Relaxed structures from a DFT study of an ordered monolayer of the alkene C8H8 (Si-H* + R-CH=CH2 → Si-CH2CH2R*, R = phenyl) on Si(111), with one H on each top Si atom

They can include metastable forms, forms that only their symmetry keeps from distorting, and reference structures, such as a clean host or a free molecule. Many lattices were held, and may come from another functional. Learned potentials proposed many of the starting structures, and made any amorphous part.

A slab (16 C, 22 H and 18 Si atoms), relaxed in rev-vdW-DF2 with the first 9 atoms held:
56
Lattice="-5.7655 3.3287 0 -5.7655 -3.3287 0 0 0 36" pbc="T T F"
H -3.844 -2.219 1
H -5.766 1.11 1
H -1.922 1.11 1
Si -3.844 -2.219 2.496
Si -5.766 1.11 2.496
Si -1.922 1.11 2.496
Si -7.687 0 3.28
Si -3.844 0 3.28
Si 0 0 3.28
Si -5.77 -3.325 5.635
Si -7.68 0.006 5.642
Si -3.849 -0.007 5.632
Si -5.765 -1.115 6.449
Si -1.926 -1.099 6.438
Si -3.843 2.216 6.398
Si -3.828 2.202 8.74
Si -5.76 -1.14 8.817
Si -1.937 -1.099 8.799
Si -5.766 1.114 9.518
Si -9.591 1.063 9.572
Si -1.936 1.114 9.616
H -5.775 1.179 11.026
C -7.798 -1.986 11.524
C -9.511 0.973 11.484
H -7.353 -0.989 11.698
H -3.987 -0.222 11.674
H -9.991 0.035 11.815
H -8.448 0.881 11.774
H -3.094 1.461 11.803
H -5.458 -1.116 11.87
C -4.388 -1.137 12.138
H -0.333 0.123 12.093
H -1.864 -0.684 12.27
C -1.374 0.292 12.419
C -4.274 -1.005 13.637
H -4.635 1.124 13.569
H -7.473 -0.603 13.76
C -1.375 0.59 13.907
H -9.678 0.23 14.056
C -4.461 0.256 14.217
C -7.318 -1.454 14.43
H -6.804 1.847 14.414
C -4.052 -2.1 14.478
C -1.166 -0.467 14.803
C -4.427 0.426 15.598
C -7.296 -1.232 15.807
C -4.029 -1.936 15.863
H -4.56 1.422 16.025
H -7.424 -0.216 16.188
C -1.144 -0.249 16.178
C -4.211 -0.674 16.425
H -9.641 0.524 16.507
C -7.096 -2.293 16.688
H -6.764 2.236 16.859
H -4.184 -0.548 17.511
H -7.08 -2.118 17.767

A slab (16 C, 22 H and 18 Si atoms), relaxed in rev-vdW-DF2 with the first 9 atoms held:
56
Lattice="-5.7655 3.3287 0 -5.7655 -3.3287 0 0 0 36" pbc="T T F"
H -3.844 -2.219 1
H -5.766 1.11 1
H -1.922 1.11 1
Si -3.844 -2.219 2.496
Si -5.766 1.11 2.496
Si -1.922 1.11 2.496
Si -7.687 0 3.28
Si -3.844 0 3.28
Si 0 0 3.28
Si -5.756 -3.322 5.635
Si -7.677 -0.014 5.644
Si -3.855 0.004 5.633
Si -1.926 -1.106 6.375
Si -3.845 2.22 6.442
Si -5.752 -1.118 6.474
Si -1.964 -1.094 8.705
Si -9.629 -1.094 8.805
Si -5.764 -1.126 8.857
Si -5.828 1.134 9.516
Si -9.57 1.11 9.635
Si -1.947 1.095 9.574
H -5.951 1.188 11.021
C -9.085 1.031 11.506
C -1.938 0.999 11.488
H -8.454 0.128 11.556
H -3.915 0.127 11.625
H -2.623 -1.469 11.703
H -1.335 0.111 11.749
H -7.145 -1.466 11.895
H -3.887 1.842 11.857
C -3.331 0.927 12.111
H -10.856 0.152 12.382
H -5.025 -1.429 12.528
C -4.397 -2.337 12.587
H -7.677 0.127 13.569
C -3.383 0.756 13.614
H -5.41 1.506 13.741
H -1.387 -0.041 13.845
C -9.671 0.855 14.017
C -4.547 1.13 14.304
C -2.301 0.275 14.353
C -8.4 0.373 14.354
H -5.774 -1.757 14.811
C -4.788 -2.16 15.057
C -8.039 0.188 15.688
C -2.357 0.208 15.747
C -4.603 1.076 15.692
H -7.051 -0.211 15.926
H -5.501 1.416 16.212
H -1.494 -0.164 16.303
C -4.431 -2.341 16.391
C -3.502 0.621 16.419
C -8.934 0.491 16.713
H -5.14 -2.079 17.183
H -3.54 0.59 17.512
H -8.648 0.337 17.757

A slab (16 C, 24 H and 24 Si atoms), relaxed in rev-vdW-DF2 with the first 12 atoms held:
64
Lattice="-3.8437 6.6574 0 -5.7655 -3.3287 0 0 0 36" pbc="T T F"
H -3.844 -2.219 1
H -5.766 1.11 1
H -1.922 1.11 1
H -3.844 4.438 1
Si -3.844 -2.219 2.496
Si -5.766 1.11 2.496
Si -1.922 1.11 2.496
Si -3.844 4.438 2.496
Si -3.844 0 3.28
Si 0 0 3.28
Si -5.766 3.329 3.28
Si -1.922 3.329 3.28
Si -7.685 -0.001 5.637
Si -3.843 0.002 5.637
Si -0.004 0 5.64
Si -5.767 3.324 5.64
Si -5.759 -1.106 6.437
Si -7.692 2.217 6.432
Si -3.838 2.222 6.436
Si -5.769 5.544 6.432
Si -5.737 -1.105 8.798
Si -7.697 2.231 8.788
Si -3.824 2.24 8.797
Si -5.759 5.531 8.789
Si -5.758 1.133 9.539
Si -1.898 1.102 9.539
Si -7.673 4.432 9.61
Si -3.839 4.451 9.61
H -1.869 1.083 11.049
H -5.76 1.168 11.049
C -7.791 4.278 11.515
C -4.029 4.419 11.515
H -4.952 -2.801 11.709
H -4.892 3.753 11.707
H -4.384 -0.284 11.899
H -2.421 3.004 11.893
H -7.07 3.514 11.862
H -4.338 5.422 11.866
C -3.779 -1.093 12.346
H -2.728 -0.759 12.314
H -7.785 1.348 12.319
C -2.827 3.927 12.345
H -6.313 -1.073 13.317
H -4.061 1.706 13.294
C -4.212 -1.305 13.776
C -3.232 3.647 13.771
C -5.577 -1.284 14.101
C -3.888 2.446 14.085
H -8.267 2.197 14.567
H -6.054 5.064 14.556
C -3.281 -1.572 14.789
C -3.014 4.583 14.791
C -6.01 -1.514 15.408
C -4.316 2.179 15.385
H -4.818 1.233 15.609
H -1.312 1.846 15.641
C -3.709 -1.804 16.099
C -3.443 4.32 16.095
C -5.071 -1.774 16.412
C -4.091 3.12 16.395
H -6.813 4.649 16.877
H -3.265 5.061 16.878
H -5.403 -1.948 17.438
H -4.419 2.913 17.417

A slab (16 C, 24 H and 24 Si atoms), relaxed in rev-vdW-DF2 with the first 12 atoms held:
64
Lattice="7.6873 0 0 3.8437 6.6574 0 0 0 36" pbc="T T F"
H 1.922 1.11 1
H 5.766 1.11 1
H 3.844 4.438 1
H 7.687 4.438 1
Si 1.922 1.11 2.496
Si 5.766 1.11 2.496
Si 3.844 4.438 2.496
Si 7.687 4.438 2.496
Si 0 0 3.28
Si 3.844 0 3.28
Si 1.922 3.329 3.28
Si 5.766 3.329 3.28
Si 3.843 0.009 5.632
Si 7.687 0.009 5.632
Si 1.92 3.321 5.64
Si 5.763 3.321 5.641
Si 5.765 5.548 6.399
Si 9.609 5.548 6.399
Si 3.841 2.221 6.457
Si 7.685 2.221 6.457
Si 5.764 5.563 8.741
Si 9.608 5.564 8.741
Si 3.85 2.212 8.828
Si 7.694 2.212 8.829
Si 3.842 4.464 9.522
Si 7.687 4.464 9.522
Si 1.928 1.088 9.601
Si 5.771 1.088 9.601
H 3.844 4.559 11.029
H 7.691 4.559 11.029
C 1.867 0.935 11.507
C 5.709 0.939 11.508
H 5.514 3.099 11.736
H 9.359 3.095 11.743
H 2.563 0.132 11.814
H 6.404 0.137 11.819
H 0.857 0.571 11.77
H 4.698 0.575 11.772
C 2.172 2.248 12.247
C 6.014 2.254 12.244
H 3.254 2.461 12.164
H 7.096 2.466 12.161
H 4.912 4.321 13.61
H 8.753 4.306 13.624
C 1.776 2.267 13.706
C 5.617 2.28 13.702
H 2.395 0.233 14.127
H 6.229 0.247 14.133
C 5.07 3.447 14.254
C 8.913 3.43 14.263
C 1.96 1.151 14.534
C 5.797 1.168 14.536
C 4.71 3.507 15.601
C 8.554 3.481 15.611
C 1.607 1.201 15.883
C 5.444 1.226 15.885
H 4.265 4.42 16.004
H 8.106 4.391 16.019
C 4.897 2.393 16.422
C 8.744 2.364 16.426
H 1.764 0.322 16.515
H 5.598 0.349 16.52
H 4.606 2.431 17.474
H 8.452 2.396 17.478

A slab (16 C, 24 H and 24 Si atoms), relaxed in rev-vdW-DF2 with the first 12 atoms held:
64
Lattice="-3.8437 6.6574 0 -5.7655 -3.3287 0 0 0 36" pbc="T T F"
H -3.844 -2.219 1
H -5.766 1.11 1
H -1.922 1.11 1
H -3.844 4.438 1
Si -3.844 -2.219 2.496
Si -5.766 1.11 2.496
Si -1.922 1.11 2.496
Si -3.844 4.438 2.496
Si -3.844 0 3.28
Si 0 0 3.28
Si -5.766 3.329 3.28
Si -1.922 3.329 3.28
Si -5.76 -3.325 5.638
Si -7.683 0.007 5.643
Si -3.846 -0.003 5.635
Si -5.772 3.32 5.634
Si -5.763 -1.108 6.45
Si -3.84 2.221 6.414
Si -5.76 5.543 6.403
Si -7.691 2.224 6.465
Si -5.758 5.525 8.745
Si -5.76 -1.106 8.818
Si -7.705 2.245 8.84
Si -3.837 2.238 8.762
Si -1.933 1.086 9.521
Si -3.826 -2.184 9.617
Si -5.753 1.132 9.554
Si -3.853 4.438 9.605
H -1.988 1.032 11.029
H -5.688 1.144 11.064
C -3.656 -2.091 11.524
C -4.02 4.294 11.508
H -3.026 -1.21 11.75
H -2.179 3.149 11.739
H -4.781 3.506 11.659
H -6.904 3.684 11.826
H -4.46 5.217 11.928
H -5.632 -2.836 12.031
H -5.484 -1.091 12.115
C -4.943 -2.03 12.344
C -2.752 3.912 12.297
H -7.856 1.461 12.398
H -3.93 1.526 12.879
C -3.1 3.368 13.664
C -4.752 -2.131 13.847
C -3.726 2.115 13.782
H -6.423 4.583 13.851
H -1.121 1.12 14.214
C -7.332 4.513 14.453
C -5.889 -2.223 14.667
H -8.119 1.751 14.755
C -2.841 4.102 14.827
C -4.086 1.606 15.031
H -4.565 0.626 15.105
C -7.207 4.405 15.843
C -5.768 -2.329 16.052
C -3.2 3.596 16.08
C -3.823 2.351 16.186
H -6.209 4.39 16.289
C -4.501 -2.346 16.645
H -0.903 0.932 16.666
H -2.989 4.186 16.977
H -4.105 1.956 17.165
H -4.403 -2.434 17.73

A slab (16 C, 26 H and 30 Si atoms), relaxed in rev-vdW-DF2 with the first 15 atoms held:
72
Lattice="-7.6874 6.6574 0 -5.7655 -3.3287 0 0 0 36" pbc="T T F"
H -3.844 -2.219 1
H -9.609 1.11 1
H -5.766 1.11 1
H -1.922 1.11 1
H -7.687 4.438 1
Si -3.844 -2.219 2.496
Si -9.609 1.11 2.496
Si -5.766 1.11 2.496
Si -1.922 1.11 2.496
Si -7.687 4.438 2.496
Si -7.687 0 3.28
Si -3.844 0 3.28
Si 0 0 3.28
Si -9.609 3.329 3.28
Si -5.766 3.329 3.28
Si -7.689 0.002 5.637
Si -3.844 -0.008 5.641
Si -0.008 0.002 5.635
Si -9.606 3.328 5.633
Si -5.766 3.324 5.636
Si -5.772 -1.109 6.437
Si -11.532 2.222 6.406
Si -7.688 2.219 6.439
Si -3.84 2.214 6.427
Si -9.606 5.54 6.439
Si -5.794 -1.112 8.799
Si -11.551 2.223 8.751
Si -7.697 2.24 8.801
Si -3.839 2.214 8.784
Si -9.603 5.543 8.801
Si -3.859 -2.219 9.542
Si -9.631 1.115 9.525
Si -5.767 1.119 9.549
Si -1.938 1.094 9.599
Si -7.673 4.451 9.608
H -9.686 1.114 11.031
H -3.89 -2.24 11.053
H -5.726 1.14 11.061
C -1.903 0.955 11.506
C -7.454 4.43 11.509
H -6.598 3.755 11.703
H -2.652 0.199 11.813
H -0.915 0.532 11.766
H -7.126 5.431 11.848
H -7.27 -0.265 11.881
H -9.074 3.03 11.909
H -3.179 2.577 12.197
C -7.895 -1.073 12.302
C -8.671 3.965 12.334
H -9.474 4.717 12.261
H -5.426 -1.018 13.445
H -7.746 1.671 13.46
C -7.554 -1.257 13.761
C -8.304 3.736 13.779
C -6.215 -1.22 14.18
C -7.812 2.488 14.187
H -3.834 1.794 14.402
H -8.776 5.749 14.423
C -2.784 1.815 14.712
C -8.395 4.767 14.723
C -5.877 -1.434 15.517
C -7.418 2.27 15.508
H -4.827 -1.407 15.823
H -7.051 1.286 15.808
C -7.999 4.554 16.045
C -2.451 1.603 16.052
C -7.509 3.307 16.44
C -6.88 -1.686 16.458
H -3.242 1.416 16.782
H -8.074 5.371 16.767
H -6.622 -1.844 17.508
H -7.206 3.14 17.476

A slab (16 C, 26 H and 30 Si atoms), relaxed in rev-vdW-DF2 with the first 15 atoms held:
72
Lattice="-7.6874 6.6574 0 -5.7655 -3.3287 0 0 0 36" pbc="T T F"
H -3.844 -2.219 1
H -9.609 1.11 1
H -5.766 1.11 1
H -1.922 1.11 1
H -7.687 4.438 1
Si -3.844 -2.219 2.496
Si -9.609 1.11 2.496
Si -5.766 1.11 2.496
Si -1.922 1.11 2.496
Si -7.687 4.438 2.496
Si -7.687 0 3.28
Si -3.844 0 3.28
Si 0 0 3.28
Si -9.609 3.329 3.28
Si -5.766 3.329 3.28
Si -7.686 -0.004 5.634
Si -3.848 0 5.637
Si -0.001 -0.002 5.637
Si -9.617 3.322 5.638
Si -5.76 3.333 5.637
Si -5.767 -1.112 6.436
Si -1.925 -1.113 6.416
Si -7.682 2.218 6.408
Si -3.839 2.22 6.437
Si -11.54 2.218 6.454
Si -5.783 -1.112 8.797
Si -1.92 -1.107 8.763
Si -11.555 2.217 8.824
Si -7.678 2.24 8.753
Si -3.827 2.226 8.799
Si -9.592 1.133 9.535
Si -5.761 1.121 9.536
Si -3.843 -2.205 9.556
Si -1.926 1.094 9.596
Si -7.718 4.43 9.602
H -5.748 1.134 11.048
H -9.54 1.17 11.039
H -3.832 -2.189 11.071
C -1.843 0.973 11.503
C -7.866 4.282 11.506
H -0.816 0.631 11.731
H -8.438 3.354 11.704
H -7.379 -0.21 11.831
H -2.518 0.166 11.845
H -5.869 3.47 11.834
H -8.488 5.104 11.897
H -6.013 5.204 12.175
C -7.894 -1.067 12.302
H -3.208 2.488 12.274
C -6.532 4.234 12.276
H -5.352 -0.845 13.232
H -6.422 1.795 13.48
C -7.427 -1.208 13.729
C -6.764 3.914 13.731
C -6.061 -1.089 14.032
C -6.698 2.589 14.182
H -7.187 5.959 14.303
H -3.626 1.739 14.547
C -7.126 4.918 14.639
C -2.555 1.815 14.763
C -5.598 -1.273 15.335
C -6.989 2.268 15.509
H -4.532 -1.168 15.553
H -6.938 1.228 15.839
C -7.412 4.603 15.968
C -2.094 1.625 16.069
C -6.499 -1.585 16.358
C -7.346 3.278 16.405
H -7.695 5.399 16.661
H -2.806 1.393 16.865
H -6.14 -1.727 17.38
H -7.578 3.03 17.444

A slab (16 C, 26 H and 30 Si atoms), relaxed in rev-vdW-DF2 with the first 15 atoms held:
72
Lattice="-7.6874 6.6574 0 -5.7655 -3.3287 0 0 0 36" pbc="T T F"
H -3.844 -2.219 1
H -9.609 1.11 1
H -5.766 1.11 1
H -1.922 1.11 1
H -7.687 4.438 1
Si -3.844 -2.219 2.496
Si -9.609 1.11 2.496
Si -5.766 1.11 2.496
Si -1.922 1.11 2.496
Si -7.687 4.438 2.496
Si -7.687 0 3.28
Si -3.844 0 3.28
Si 0 0 3.28
Si -9.609 3.329 3.28
Si -5.766 3.329 3.28
Si -7.696 -0.002 5.637
Si -3.847 -0.001 5.635
Si -9.612 3.33 5.637
Si -5.76 3.333 5.637
Si -7.689 6.652 5.638
Si -5.771 -1.112 6.416
Si -1.926 -1.11 6.431
Si -11.529 2.222 6.445
Si -7.682 2.225 6.414
Si -3.848 2.212 6.444
Si -5.762 -1.109 8.764
Si -1.937 -1.117 8.789
Si -11.52 2.232 8.811
Si -7.66 2.22 8.763
Si -3.854 2.2 8.81
Si -9.575 1.108 9.53
Si -7.688 4.443 9.541
Si -3.858 -2.208 9.6
Si -5.776 1.087 9.6
Si -1.911 1.105 9.553
H -9.493 1.111 11.033
H -1.903 1.103 11.068
H -7.714 4.459 11.053
C -3.943 -2.132 11.511
C -5.933 1.033 11.507
H -6.994 0.801 11.72
H -5.983 3.199 11.7
H -4.999 -2.261 11.817
H -3.656 -1.106 11.81
H -5.351 0.189 11.915
H -9.703 3.611 11.931
H -11.072 2.486 12.007
H -4.427 2.472 12.118
C -5.518 2.336 12.214
C -10.753 3.51 12.264
H -8.03 2.271 13.288
C -5.901 2.374 13.674
C -10.833 3.7 13.759
H -9.59 5.474 13.766
C -7.251 2.332 14.056
H -6.312 5.29 14.092
H -3.868 2.513 14.391
C -10.188 4.785 14.373
C -11.577 2.82 14.554
C -4.925 2.468 14.673
C -7.618 2.381 15.401
H -8.675 2.357 15.676
C -10.286 4.985 15.75
C -11.67 3.012 15.935
C -5.286 2.518 16.022
H -2.081 -0.829 16.214
C -6.632 2.474 16.389
H -12.242 2.303 16.54
C -11.027 4.096 16.536
H -4.51 2.601 16.787
H -6.916 2.516 17.443
H -11.095 4.242 17.616
